Relaxed surfaces of ScZr3C3O (Amm2)

Miller indices refer to the conventional cell with roughly a = 3.3 Å, b = 9.3 Å, c = 6.6 Å. A slab's termination, or an adsorbate's site, needn't be the most stable one. Unless it was free, the lattice is the bulk crystal's, which may come from another functional.

A (102) slab (12 C, 4 O, 4 Sc and 12 Zr atoms), relaxed in r2SCAN with the first 16 atoms held:
32
Lattice="6.5997 0 0 0.0016 6.5997 0 0 0 22.06" pbc="T T F"
C 0.858 0.858 6.347
C 4.09 0.85 6.259
C 0.851 4.09 6.259
Zr 2.441 2.44 6.395
Zr 5.795 2.457 6.4
O 4.121 4.12 6.394
Zr 2.459 5.795 6.4
Sc 5.773 5.772 6.364
Zr 0.792 0.792 8.584
Zr 4.149 0.792 8.624
O 2.473 2.472 8.627
C 5.775 2.458 8.618
Zr 0.793 4.149 8.624
Sc 4.134 4.133 8.643
C 2.459 5.774 8.618
C 5.781 5.78 8.638
Zr 5.741 2.499 10.945
Zr 2.5 5.74 10.945
Zr 5.736 5.735 10.918
O 0.821 0.821 10.989
C 4.117 0.814 10.981
Sc 2.486 2.485 10.955
C 0.815 4.116 10.981
C 4.13 4.129 10.987
Sc 0.839 0.839 13.205
Zr 4.083 0.854 13.186
Zr 0.855 4.083 13.186
Zr 4.078 4.077 13.219
O 5.801 5.799 13.196
C 2.475 2.474 13.255
C 5.758 2.47 13.297
C 2.471 5.757 13.297

A (102) slab (12 C, 4 O, 4 Sc and 12 Zr atoms), relaxed in r2SCAN with the first 16 atoms held:
32
Lattice="6.5997 0 0 0.0016 6.5997 0 0 0 22.06" pbc="T T F"
C 2.474 2.473 6.306
C 5.758 2.469 6.266
Zr 4.079 4.079 6.348
C 2.47 5.758 6.266
Sc 0.84 0.84 6.356
Zr 4.086 0.852 6.382
Zr 0.853 4.086 6.382
O 5.8 5.799 6.363
O 0.821 0.821 8.599
C 4.123 0.807 8.608
Sc 2.483 2.482 8.584
Zr 5.741 2.498 8.602
C 0.808 4.123 8.608
C 4.13 4.129 8.588
Zr 2.499 5.74 8.602
Zr 5.742 5.74 8.643
Zr 4.158 0.784 10.925
Sc 4.145 4.144 10.917
Zr 0.785 4.158 10.925
C 5.782 5.78 10.935
Zr 0.779 0.779 10.956
O 2.479 2.478 10.997
C 5.774 2.461 10.974
C 2.462 5.773 10.974
C 0.855 0.855 13.21
Zr 2.439 2.439 13.174
Zr 5.797 2.454 13.171
O 4.121 4.12 13.175
Zr 2.455 5.796 13.171
Sc 5.773 5.771 13.209
C 4.092 0.847 13.308
C 0.848 4.091 13.308

A (102) slab with H added as an adsorbate (12 C, 1 H, 4 O, 4 Sc and 12 Zr atoms), relaxed in r2SCAN with the first 16 atoms held:
33
Lattice="6.5997 0 0 0.0016 6.5997 0 0 0 22.06" pbc="T T F"
C 0.858 0.858 6.347
C 4.09 0.85 6.259
C 0.851 4.09 6.259
Zr 2.441 2.44 6.395
Zr 5.795 2.457 6.4
O 4.121 4.12 6.394
Zr 2.459 5.795 6.4
Sc 5.773 5.772 6.364
Zr 0.792 0.792 8.584
Zr 4.149 0.792 8.624
O 2.473 2.472 8.627
C 5.775 2.458 8.618
Zr 0.793 4.149 8.624
Sc 4.134 4.133 8.643
C 2.459 5.774 8.618
C 5.781 5.78 8.638
Sc 2.496 2.489 10.941
Zr 5.739 2.499 10.917
Zr 2.499 5.74 10.939
Zr 5.734 5.733 10.914
O 0.828 0.818 10.988
C 4.117 0.812 10.986
C 0.822 4.111 10.983
C 4.124 4.131 10.989
Sc 0.829 0.879 13.157
Zr 4.122 0.881 13.17
Zr 0.84 4.047 13.165
Zr 4.116 4.052 13.194
O 5.811 5.792 13.199
C 2.487 2.473 13.251
C 5.775 2.468 13.299
C 2.48 5.772 13.382
H 2.026 5.842 14.414

A (102) slab with H added as an adsorbate (12 C, 1 H, 4 O, 4 Sc and 12 Zr atoms), relaxed in r2SCAN with the first 16 atoms held:
33
Lattice="6.5997 0 0 0.0016 6.5997 0 0 0 22.06" pbc="T T F"
C 2.474 2.473 6.306
C 5.758 2.469 6.266
Zr 4.079 4.079 6.348
C 2.47 5.758 6.266
Sc 0.84 0.84 6.356
Zr 4.086 0.852 6.382
Zr 0.853 4.086 6.382
O 5.8 5.799 6.363
O 0.821 0.821 8.599
C 4.123 0.807 8.608
Sc 2.483 2.482 8.584
Zr 5.741 2.498 8.602
C 0.808 4.123 8.608
C 4.13 4.129 8.588
Zr 2.499 5.74 8.602
Zr 5.742 5.74 8.643
Zr 0.782 0.779 10.939
Zr 4.159 0.779 10.9
Sc 4.148 4.149 10.913
Zr 0.774 4.169 10.92
C 5.783 5.778 10.938
O 2.482 2.482 10.993
C 5.778 2.461 10.977
C 2.464 5.767 10.977
Zr 2.483 2.412 13.137
C 0.867 0.858 13.213
Zr 5.782 2.42 13.152
O 4.121 4.114 13.172
Zr 2.486 5.828 13.159
Sc 5.766 5.809 13.18
C 4.102 0.854 13.312
C 0.851 4.118 13.399
H 0.351 4.134 14.415
